Relaxed structures from a DFT study of a Si dangling bond (backed by three Si, a centre of the Pb family) near the interface of SiO2 on Si(001)

They can include metastable forms and reference structures, such as a clean host or a free molecule. Learned potentials proposed many of the starting structures, and made any amorphous part.

A periodic cell (H5O86Si166, charge +1), relaxed in HSE06:
257
Lattice="12.1738 0 0 0 12.1738 0 -0.3008 0.1299 29.8115" pbc="T T T"
O 0.973 8.324 0.033
O 5.986 6.076 0.134
Si 9.373 11.257 0.133
O 3.825 1.37 0.258
Si 2.467 8.949 0.417
O 10.434 10.107 0.513
Si 2.272 0.919 0.568
Si 4.496 5.554 0.645
Si 5.303 1.911 0.723
Si 7.472 6.621 0.694
Si 11.73 7.679 0.65
Si 7.132 10.566 0.656
Si 11.913 3.906 0.767
Si 9.568 3.29 0.926
O 9.873 0.319 1.028
Si 2.332 10.976 1.703
Si 3.526 7.338 1.835
Si 10.917 9.432 1.945
Si 6.125 0.072 1.952
Si 1.123 2.43 1.975
Si 12.106 5.871 2.004
Si 7.213 8.59 1.956
Si 4.828 3.736 2.079
Si 8.422 4.971 2.062
Si 9.665 1.397 2.241
Si 0.527 10.411 3.183
Si 4.183 11.553 3.163
Si 2.929 3.14 3.329
Si 1.774 6.639 3.271
Si 5.331 8.007 3.253
Si 9.049 9.09 3.35
Si 6.647 4.283 3.424
Si 10.256 5.555 3.408
Si 7.812 0.685 3.457
Si 11.589 1.776 3.466
Si 3.553 1.217 4.571
Si 1.134 8.544 4.556
Si 4.759 9.799 4.643
Si 10.883 3.674 4.704
Si 2.371 4.916 4.733
Si 5.997 6.178 4.652
Si 8.45 10.957 4.686
Si -0.042 12.102 4.738
Si 7.209 2.481 4.802
Si 9.659 7.342 4.777
Si 1.787 0.606 6.025
Si 5.336 1.831 6.028
Si 4.207 5.527 6.046
Si 11.53 7.969 6.029
Si 2.936 9.152 5.982
Si 6.602 10.364 6.022
Si 9.07 3.07 6.088
Si 0.526 4.303 6.053
Si 7.805 6.734 6.067
Si 10.268 11.552 6.059
Si 9.673 1.224 7.405
Si 1.147 2.451 7.37
Si 4.779 3.674 7.384
Si 8.433 4.902 7.417
Si -0.069 6.133 7.395
Si 3.573 7.351 7.383
Si 7.212 8.556 7.417
Si 10.885 9.751 7.428
Si 2.362 10.96 7.386
Si 5.99 12.191 7.383
Si 7.825 0.63 8.737
Si 11.499 1.855 8.744
Si 2.959 3.074 8.738
Si 10.274 5.521 8.75
Si 1.757 6.723 8.747
Si 4.175 11.569 8.747
Si 6.604 4.268 8.755
Si 5.394 7.936 8.769
Si 9.049 9.141 8.779
Si 0.535 10.393 8.761
Si -0.075 0.051 10.116
Si 3.561 1.24 10.086
Si 7.236 2.455 10.107
Si 10.9 3.692 10.102
Si 2.373 4.896 10.105
Si 5.993 6.09 10.127
Si 9.642 7.299 10.14
Si 1.126 8.542 10.091
Si 4.789 9.761 10.116
Si 8.438 10.991 10.107
Si 5.395 1.833 11.43
Si 2.948 9.143 11.436
Si 1.746 0.656 11.475
Si 9.066 3.097 11.455
Si 0.571 4.273 11.465
Si 4.173 5.49 11.504
Si 7.816 6.67 11.507
Si 11.485 7.93 11.458
Si 6.604 10.395 11.465
Si 10.26 11.629 11.456
Si 9.681 1.302 12.818
Si 4.809 3.631 12.819
Si -0.04 6.092 12.805
Si 3.533 7.337 12.839
Si 7.198 8.542 12.788
Si 10.835 9.77 12.763
Si 2.33 10.96 12.765
Si 5.997 12.225 12.826
Si 1.178 2.478 12.88
Si 8.455 4.856 12.908
Si 8.993 9.207 14.114
Si 0.497 10.332 14.086
Si 4.137 11.559 14.12
Si 7.83 0.751 14.153
Si 11.493 1.908 14.21
Si 3.064 2.984 14.249
Si 6.585 4.181 14.245
Si 10.355 5.505 14.187
Si 1.736 6.733 14.236
Si 5.348 8.012 14.154
Si 6.033 6.141 15.437
Si 9.729 7.409 15.417
Si 8.373 11.075 15.428
Si -0.108 12.159 15.412
Si 3.59 1.099 15.621
Si 10.922 3.714 15.643
Si 2.465 4.843 15.564
Si 1.047 8.562 15.566
Si 4.765 9.805 15.557
Si 7.153 2.384 15.75
Si 4.185 5.899 16.749
Si 7.97 6.607 16.654
Si 10.278 11.443 16.721
Si 1.761 0.131 16.796
Si 2.817 9.392 16.828
Si 6.446 10.944 16.765
Si 8.886 3.56 16.89
Si 11.242 8.466 16.884
Si 5.528 1.052 17.001
Si 0.664 4.334 16.956
O 8.277 5.071 17.109
O 10.731 9.96 17.242
O 2.311 10.854 17.318
O 0.424 5.802 17.607
H 10.034 0.149 17.893
O 7.842 7.644 17.894
O 1.251 0.801 18.184
O 1.056 3.375 18.207
O 3.053 8.484 18.195
O 6.892 10.177 18.158
O 9.214 3.117 18.427
O 11.326 7.842 18.385
Si 4.139 7.377 18.664
Si 11.713 6.355 18.846
Si 7.045 8.704 18.807
O 5.548 8.098 18.935
O 10.393 5.45 18.967
Si 1.587 2.106 19.056
Si 4.599 1.331 19.216
O 3.202 2.199 19.224
Si 9.679 4.148 19.6
O 4.293 12.016 19.81
O 3.745 6.67 20.072
O 5.631 2.107 20.189
O 0.416 6.363 20.176
O 7.847 8.834 20.189
O 8.424 4.66 20.445
O 0.792 1.978 20.455
O 10.771 3.4 20.479
H 2.108 11.018 20.618
O 6.091 5.725 20.791
O 10.593 0.869 21.141
O 8.001 1.452 21.089
H 2.373 8.044 21.091
O 8.726 11.14 21.147
Si 3.444 11.393 21.075
Si 11.539 2.19 21.191
Si 4.712 6.337 21.369
Si 6.555 2.015 21.517
Si 7.282 4.922 21.532
Si 8.118 9.698 21.536
Si 9.118 0.436 21.668
Si 0.525 6.968 21.669
O 4.188 10.095 21.683
O 1.696 8.071 21.768
O 6.732 3.511 22.096
O 11.302 7.662 22.052
O 3.352 0.354 22.221
O 5.025 7.698 22.16
O 4.003 5.221 22.281
O 6.701 9.806 22.285
O 9.169 9.014 22.524
O 5.859 1.078 22.646
O 0.777 5.702 22.636
Si 5.219 9.248 22.582
O 11.772 2.653 22.717
O 7.771 5.819 22.783
Si 4.337 1.14 23.226
O 3.9 2.686 23.169
O 9.963 4.562 23.209
Si 10.374 8.232 23.231
O 9.042 0.537 23.279
Si 3.874 4.235 23.564
Si 11.002 3.51 23.856
Si 8.952 5.636 23.876
O 9.732 7.025 24.102
Si 1.077 5.318 24.167
O 11.265 9.145 24.23
O 4.989 9.405 24.18
O 2.456 4.513 24.258
O 11.304 0.242 24.484
Si 9.855 0.935 24.61
O 5.041 4.53 24.648
O 4.242 0.462 24.697
O -0.085 4.33 24.721
O 10.108 2.521 24.76
O 1.151 6.669 25.027
O 1.699 11.998 24.98
O 4.805 7.052 25.15
O 8.398 5.1 25.283
Si 5.433 8.506 25.46
O 7.055 8.506 25.622
Si 0.225 12.152 25.628
Si 11.176 9.368 25.841
Si 3.086 12.281 25.777
O 9.066 0.447 25.907
Si 4.944 5.609 25.852
O 9.587 9.412 26.115
O -0.244 10.739 26.301
Si 1.126 7.372 26.478
O 2.259 8.523 26.514
O 0.321 1.3 26.598
O 11.87 8.125 26.63
Si 8.073 9.265 26.638
O 2.912 1.395 26.75
O 6.279 5.723 26.739
O 3.305 11.009 26.741
Si 7.751 5.066 26.756
O 3.68 5.215 26.755
O 7.469 10.755 26.835
O 4.809 8.986 26.877
O 7.463 3.551 27.212
Si 8.291 12.097 27.201
Si 3.317 9.483 27.264
Si 1.563 1.923 27.481
O 1.752 3.543 27.637
O 1.4 6.199 27.581
O 7.29 1.038 27.779
Si 2.488 4.998 27.812
O 8.721 5.878 27.771
O 8.166 8.468 28.038
Si 7.294 2.514 28.429
O 9.332 11.727 28.38
Si 8.739 7.152 28.803
O 1.286 1.213 28.911
O 3.014 9.385 28.854
H -0.162 4.268 29.169
H 6.038 10.48 29.23
O 5.902 2.591 29.269
O 3.18 5.168 29.269
O 10.264 7.422 29.345
O 8.56 2.813 29.379

A periodic cell (H11O172Si332, charge +1), relaxed in HSE06:
515
Lattice="12.1738 12.1738 0 -12.1738 12.1738 0 -0.3008 0.1299 29.8115" pbc="T T T"
O 0.972 8.328 0.032
O 0.971 20.503 0.032
O 5.986 6.08 0.133
Si -2.799 11.261 0.131
Si 9.37 11.261 0.132
O 5.984 18.256 0.132
O -8.35 13.547 0.254
O 3.827 13.551 0.251
Si 2.468 8.951 0.412
Si 2.464 21.128 0.42
O -1.737 10.113 0.513
O -1.74 22.288 0.513
Si 4.495 5.557 0.645
Si -9.903 13.096 0.568
Si 2.275 13.098 0.566
Si 4.493 17.734 0.647
Si -4.704 6.626 0.693
Si -0.443 7.684 0.655
Si -5.04 10.571 0.653
Si 7.13 10.57 0.656
Si -6.871 14.087 0.722
Si 5.305 14.091 0.718
Si -4.703 18.797 0.697
Si -0.446 19.858 0.65
Si -0.261 3.912 0.766
Si -0.26 16.085 0.766
Si -2.607 3.295 0.923
Si -2.606 15.468 0.927
O -2.3 12.5 1.023
O 9.869 12.501 1.022
Si -9.844 10.981 1.705
Si 2.334 10.98 1.698
Si 3.526 7.342 1.833
Si 3.525 19.518 1.836
Si -1.255 9.438 1.946
Si -6.05 12.25 1.95
Si 6.124 12.253 1.949
Si -1.258 21.611 1.945
Si 1.123 2.435 1.972
Si -0.067 5.875 2.007
Si -4.96 8.595 1.954
Si 7.213 8.594 1.956
Si 1.125 14.608 1.972
Si -0.068 18.05 2.003
Si -3.753 4.977 2.059
Si -7.346 15.913 2.078
Si 4.829 15.914 2.077
Si -3.752 17.149 2.063
Si -2.507 13.574 2.24
Si 9.664 13.576 2.238
Si 0.529 10.416 3.182
Si -7.992 11.558 3.164
Si 4.183 11.56 3.161
Si 0.524 22.589 3.185
Si 2.928 3.144 3.328
Si 1.775 6.644 3.272
Si -6.842 8.012 3.253
Si 5.33 8.011 3.252
Si -3.125 9.095 3.349
Si 2.93 15.318 3.328
Si 1.773 18.818 3.272
Si -1.919 5.56 3.407
Si 9.048 9.096 3.35
Si -5.527 16.461 3.424
Si 6.648 16.462 3.423
Si -1.917 17.734 3.407
Si -0.586 1.781 3.463
Si -4.361 12.862 3.455
Si 7.812 12.864 3.455
Si -0.583 13.954 3.464
Si 1.136 8.549 4.556
Si -7.416 9.803 4.643
Si 4.758 9.805 4.641
Si -8.622 13.396 4.57
Si 3.554 13.396 4.571
Si 1.133 20.722 4.557
Si -1.293 3.679 4.703
Si 2.371 4.92 4.732
Si -6.177 6.182 4.652
Si 5.997 6.182 4.651
Si -3.725 10.961 4.686
Si 8.448 10.963 4.686
Si -0.04 12.108 4.737
Si -1.289 15.853 4.702
Si 2.371 17.094 4.733
Si -0.045 24.283 4.737
Si -2.515 7.347 4.777
Si -4.964 14.659 4.8
Si 7.209 14.66 4.801
Si -2.514 19.521 4.777
Si 4.207 5.532 6.046
Si -0.643 7.974 6.029
Si 2.937 9.159 5.983
Si -5.573 10.367 6.022
Si 6.599 10.37 6.021
Si -10.388 12.785 6.024
Si 1.788 12.786 6.026
Si -6.838 14.009 6.027
Si 5.336 14.011 6.029
Si 4.207 17.705 6.047
Si -0.644 20.148 6.031
Si 2.936 21.329 5.983
Si -3.104 3.075 6.089
Si 0.526 4.308 6.052
Si -4.369 6.738 6.068
Si -1.905 11.557 6.057
Si 10.265 11.558 6.06
Si -3.102 15.249 6.084
Si 0.527 16.482 6.054
Si -4.37 18.912 6.067
Si 1.145 2.456 7.369
Si -3.742 4.905 7.418
Si -0.07 6.137 7.393
Si 3.572 7.356 7.383
Si -4.964 8.559 7.418
Si 7.209 8.562 7.415
Si -1.288 9.756 7.426
Si -9.814 10.966 7.383
Si 2.364 10.968 7.387
Si -6.185 12.196 7.381
Si 5.99 12.198 7.384
Si -2.498 13.405 7.4
Si 9.671 13.404 7.406
Si 1.149 14.631 7.371
Si -7.394 15.852 7.383
Si 4.78 15.852 7.386
Si -3.74 17.08 7.415
Si -0.069 18.311 7.396
Si 3.572 19.528 7.385
Si -1.291 21.931 7.426
Si -0.677 1.86 8.745
Si -1.899 5.524 8.749
Si 1.756 6.728 8.746
Si -8 11.571 8.745
Si -4.346 12.811 8.729
Si 7.823 12.813 8.741
Si -0.674 14.034 8.742
Si -9.215 15.251 8.736
Si 2.96 15.255 8.742
Si -1.9 17.698 8.75
Si -6.782 7.938 8.771
Si 5.393 7.941 8.769
Si -3.124 9.145 8.777
Si 0.535 10.4 8.76
Si 4.176 11.579 8.752
Si -5.57 16.446 8.753
Si 6.603 16.447 8.76
Si 1.757 18.901 8.75
Si -3.129 21.32 8.777
Si 0.533 22.569 8.76
Si -1.277 3.696 10.104
Si 2.371 4.898 10.102
Si -2.534 7.302 10.137
Si 1.125 8.549 10.089
Si -7.389 9.766 10.114
Si 4.79 9.768 10.116
Si -3.736 10.999 10.097
Si 8.438 10.997 10.107
Si -12.25 12.228 10.113
Si -0.072 12.232 10.115
Si -8.615 13.416 10.082
Si 3.564 13.425 10.093
Si -4.937 14.632 10.103
Si 7.234 14.635 10.115
Si -1.271 15.869 10.101
Si 2.375 17.075 10.111
Si -6.182 18.268 10.124
Si 5.989 18.267 10.132
Si -2.534 19.481 10.135
Si 1.125 20.723 10.091
Si 2.948 9.149 11.434
Si -1.914 11.631 11.448
Si -6.778 14.006 11.425
Si 5.392 14.026 11.447
Si 2.949 21.311 11.438
Si -3.11 3.107 11.464
Si 0.571 4.275 11.465
Si 4.172 5.491 11.501
Si -4.357 6.677 11.507
Si -0.691 7.935 11.455
Si -5.562 10.395 11.453
Si 6.604 10.404 11.467
Si 10.26 11.632 11.457
Si -10.428 12.83 11.473
Si 1.746 12.843 11.479
Si -3.107 15.273 11.451
Si 0.569 16.453 11.468
Si 4.172 17.672 11.517
Si -4.358 18.848 11.504
Si -0.694 20.102 11.454
Si -0.043 6.096 12.8
Si 3.532 7.34 12.832
Si -4.988 8.549 12.778
Si 7.2 8.547 12.784
Si -1.343 9.774 12.759
Si -9.844 10.959 12.759
Si 2.332 10.969 12.762
Si -6.177 12.221 12.818
Si 5.998 12.234 12.831
Si -2.494 13.475 12.812
Si 9.682 13.48 12.82
Si -7.367 15.802 12.814
Si 4.807 15.819 12.848
Si -0.032 18.278 12.802
Si 3.532 19.523 12.848
Si -1.337 21.945 12.76
Si 1.178 2.477 12.877
Si -3.729 4.864 12.916
Si 1.186 14.664 12.889
Si -3.715 17.033 12.903
Si 5.347 8.016 14.146
Si -3.187 9.205 14.103
Si 8.995 9.209 14.112
Si 0.497 10.336 14.077
Si -8.033 11.55 14.113
Si 4.137 11.567 14.124
Si -4.345 12.919 14.147
Si 0.5 22.499 14.085
Si -0.676 1.907 14.213
Si -1.822 5.516 14.183
Si 1.736 6.733 14.228
Si -6.799 7.979 14.156
Si 7.831 12.936 14.161
Si -0.683 14.085 14.201
Si -9.11 15.151 14.247
Si -5.587 16.349 14.235
Si -1.814 17.681 14.18
Si 1.736 18.874 14.242
Si 3.048 15.199 14.282
Si 6.578 16.402 14.28
Si -2.46 7.412 15.417
Si -3.804 11.069 15.424
Si 8.373 11.077 15.425
Si -0.108 12.163 15.404
Si -6.139 18.313 15.416
Si -2.443 19.583 15.415
Si -0.101 24.327 15.412
Si -6.197 6.168 15.486
Si -7.402 9.786 15.532
Si -1.251 3.722 15.635
Si 2.463 4.842 15.554
Si 1.046 8.564 15.555
Si 4.764 9.806 15.554
Si -8.583 13.261 15.617
Si 3.589 13.289 15.618
Si -1.247 15.889 15.636
Si 2.502 17.077 15.6
Si 1.054 20.721 15.552
Si -5.022 14.553 15.742
Si 7.151 14.577 15.753
Si -4.231 6.605 16.643
Si -4.208 18.778 16.641
Si 4.182 5.918 16.722
Si -1.895 11.44 16.711
Si 10.282 11.439 16.716
Si -9.338 9.354 16.81
Si 2.813 9.392 16.82
Si -5.736 10.929 16.756
Si 6.446 10.947 16.762
Si -10.401 12.272 16.799
Si 1.764 12.308 16.788
Si -3.282 3.573 16.893
Si -0.934 8.463 16.87
Si -3.288 15.732 16.876
Si 0.685 16.508 16.931
Si -0.919 20.638 16.878
Si 0.666 4.328 16.951
Si -6.644 13.216 16.993
Si 5.532 13.228 16.993
Si 4.307 17.751 17.01
O -3.864 5.086 17.127
O -3.906 17.24 17.093
O -1.435 9.96 17.237
O -1.438 22.132 17.236
O -9.847 10.821 17.308
O 2.309 10.855 17.311
O 0.45 5.787 17.63
O 0.385 17.959 17.601
H 4.791 16.521 17.703
O -4.318 7.65 17.89
H -2.139 12.321 17.882
H 10.036 12.319 17.888
O -4.358 19.808 17.885
O 3.084 20.596 18.145
O 1.049 3.339 18.183
O 3.038 8.484 18.19
O -5.296 10.168 18.153
O 6.891 10.177 18.155
O -10.903 12.937 18.195
O 1.248 12.968 18.181
O 1.063 15.544 18.193
O -2.928 3.129 18.427
O -0.825 7.845 18.374
O -2.973 15.292 18.418
O -0.851 20.015 18.382
Si 4.156 19.477 18.648
Si 4.125 7.375 18.653
Si -5.141 8.691 18.801
Si 7.03 8.7 18.799
Si -0.488 18.52 18.837
Si -0.428 6.369 18.859
O -6.624 8.075 18.945
O 5.527 8.112 18.937
Si 1.588 2.085 19.046
O -1.744 5.464 19.015
Si 1.585 14.279 19.044
O -1.826 17.64 18.967
Si -7.572 13.503 19.209
Si 4.604 13.507 19.206
O -8.973 14.367 19.222
O 3.197 14.353 19.236
Si -2.482 4.158 19.607
Si -2.515 16.323 19.593
O -7.873 12.016 19.812
O 4.308 12.011 19.808
O 3.757 6.595 20.018
O 3.734 18.898 20.127
O 0.466 6.42 20.18
O -4.336 8.84 20.187
O 7.841 8.822 20.18
O -6.545 14.284 20.186
O 5.631 14.276 20.189
O 0.374 18.505 20.177
O 0.787 1.97 20.445
O -3.748 4.666 20.439
O 0.785 14.154 20.444
O -1.41 3.395 20.5
O -1.41 15.581 20.464
O -3.768 16.81 20.455
H -10.047 10.983 20.614
H 2.112 11.035 20.627
O -6.097 17.885 20.802
O 6.092 17.914 20.799
O -3.438 11.142 21.146
O 8.716 11.134 21.132
Si -8.719 11.381 21.072
Si 3.458 11.412 21.073
O 10.592 13.029 21.137
O -1.585 13.051 21.139
O -4.18 13.624 21.09
O 8.004 13.626 21.09
H 2.398 20.116 21.066
Si -0.635 2.178 21.189
Si -0.639 14.375 21.177
Si 4.681 6.329 21.345
Si 4.719 18.535 21.386
Si -4.889 4.93 21.525
H 1.891 8.767 21.529
Si -4.047 9.696 21.529
Si 8.105 9.692 21.521
Si -5.628 14.186 21.516
Si 6.558 14.195 21.513
Si -4.908 17.086 21.54
Si 0.567 6.952 21.697
O -7.952 10.106 21.697
O 4.15 10.095 21.703
Si -3.058 12.614 21.665
Si 9.115 12.599 21.659
Si 0.515 19.143 21.651
O 1.687 20.246 21.699
O 1.847 7.904 21.939
O -0.818 7.704 22.032
O 5.018 7.693 22.127
O -5.453 15.675 22.113
O 6.737 15.691 22.09
O -0.871 19.853 22.054
O -7.116 7.702 22.205
O -8.836 12.52 22.216
O 3.357 12.547 22.216
O 3.983 5.22 22.281
O -5.443 9.809 22.315
O 6.679 9.81 22.257
O 4.018 17.41 22.299
O -2.978 9.009 22.5
O -3.021 21.188 22.521
O 0.754 5.661 22.64
Si 5.207 9.233 22.565
Si -6.93 9.257 22.601
O -6.326 13.241 22.638
O 5.864 13.263 22.65
O 0.782 17.89 22.633
O -0.4 2.629 22.721
O -0.401 14.837 22.704
O -4.389 5.82 22.78
O -4.41 17.986 22.788
O -2.205 4.548 23.207
Si -1.772 8.237 23.21
Si -7.848 13.307 23.216
Si 4.343 13.327 23.227
O -8.283 14.854 23.161
O 3.903 14.87 23.182
O -2.208 16.743 23.206
Si -1.809 20.413 23.226
O -3.131 12.716 23.278
O 9.041 12.687 23.272
Si 3.868 4.23 23.556
Si 3.882 16.422 23.572
Si -1.166 15.691 23.847
Si -1.174 3.489 23.853
Si -3.204 5.636 23.865
Si -3.223 17.811 23.873
O -2.402 7.017 24.071
O -2.448 19.204 24.097
Si 1.069 5.292 24.174
O -0.897 9.154 24.223
O -7.174 9.423 24.198
O 4.99 9.389 24.166
Si 1.081 17.503 24.162
O -0.926 21.328 24.231
O 2.453 4.5 24.267
O 2.461 16.701 24.265
O -0.868 12.417 24.481
O 11.302 12.409 24.484
Si -2.316 13.116 24.606
Si 9.848 13.093 24.602
O -7.138 16.694 24.643
O -0.088 4.301 24.731
O -7.939 12.635 24.691
O 4.243 12.635 24.692
O -0.079 16.51 24.713
O 5.047 16.707 24.662
O -2.08 2.506 24.752
O -2.056 14.701 24.754
O 1.134 6.65 25.026
O -10.48 11.993 24.983
O 1.698 12 24.973
O 1.152 18.852 25.026
O 4.806 7.043 25.144
O 4.804 19.234 25.162
O -3.758 5.121 25.282
O -3.766 17.274 25.285
Si 5.432 8.498 25.45
Si -6.738 8.512 25.471
O -5.115 8.503 25.632
O 7.054 8.504 25.62
Si -11.953 12.149 25.63
Si 0.226 12.155 25.625
Si 4.944 5.6 25.846
Si -0.994 9.37 25.835
Si -9.091 12.28 25.775
Si 3.086 12.28 25.772
Si -1.005 21.544 25.843
O -3.101 12.632 25.907
O 9.059 12.606 25.899
Si 4.951 17.79 25.86
O -2.583 9.411 26.105
O -2.592 21.587 26.127
O -0.242 10.741 26.299
O -0.25 22.913 26.307
Si 1.123 7.365 26.471
O 2.258 8.516 26.498
Si 1.126 19.55 26.478
O 2.26 20.701 26.519
O 0.318 1.3 26.598
O -0.303 8.126 26.624
Si -4.095 9.268 26.638
Si 8.065 9.264 26.641
O 0.324 13.476 26.595
O -0.306 20.301 26.628
O -5.884 5.731 26.74
O -8.868 11.011 26.742
O 3.301 11.003 26.731
O -9.265 13.569 26.747
O 2.914 13.566 26.747
O -5.894 17.89 26.732
Si -4.412 5.075 26.752
O 3.682 5.212 26.754
O -4.697 10.759 26.829
O 7.458 10.753 26.84
Si -4.42 17.239 26.754
O 3.689 17.395 26.767
O -7.362 8.99 26.889
O 4.806 8.982 26.865
Si -3.877 12.102 27.199
Si 8.284 12.095 27.199
O -4.706 15.723 27.21
O 7.473 15.732 27.204
Si -8.856 9.487 27.269
Si 3.313 9.477 27.253
Si -10.613 14.096 27.479
Si 1.566 14.098 27.478
O 1.752 3.543 27.636
O 1.402 6.199 27.579
O 1.758 15.718 27.634
O 1.4 18.374 27.578
Si 2.489 4.997 27.811
O -3.445 5.885 27.773
O -4.88 13.212 27.781
O 7.291 13.219 27.771
Si 2.489 17.175 27.814
O -3.456 18.053 27.773
O -3.996 8.478 28.041
O -4.019 20.64 28.04
O -2.837 11.729 28.378
O 9.326 11.728 28.378
Si -4.878 14.69 28.429
Si 7.297 14.696 28.422
Si -3.432 7.158 28.806
O 3.008 9.38 28.842
Si -3.439 19.326 28.806
O -9.162 9.392 28.858
O -10.888 13.387 28.91
O 1.288 13.389 28.908
H -0.164 4.277 29.168
H -6.131 10.485 29.226
H 6.037 10.484 29.229
H -0.165 16.447 29.167
O 3.18 5.17 29.268
O -1.908 7.425 29.349
O -6.272 14.766 29.266
O 5.905 14.772 29.261
O 3.173 17.346 29.274
O -1.913 19.602 29.343
O -3.614 14.991 29.38
O 8.562 14.993 29.374
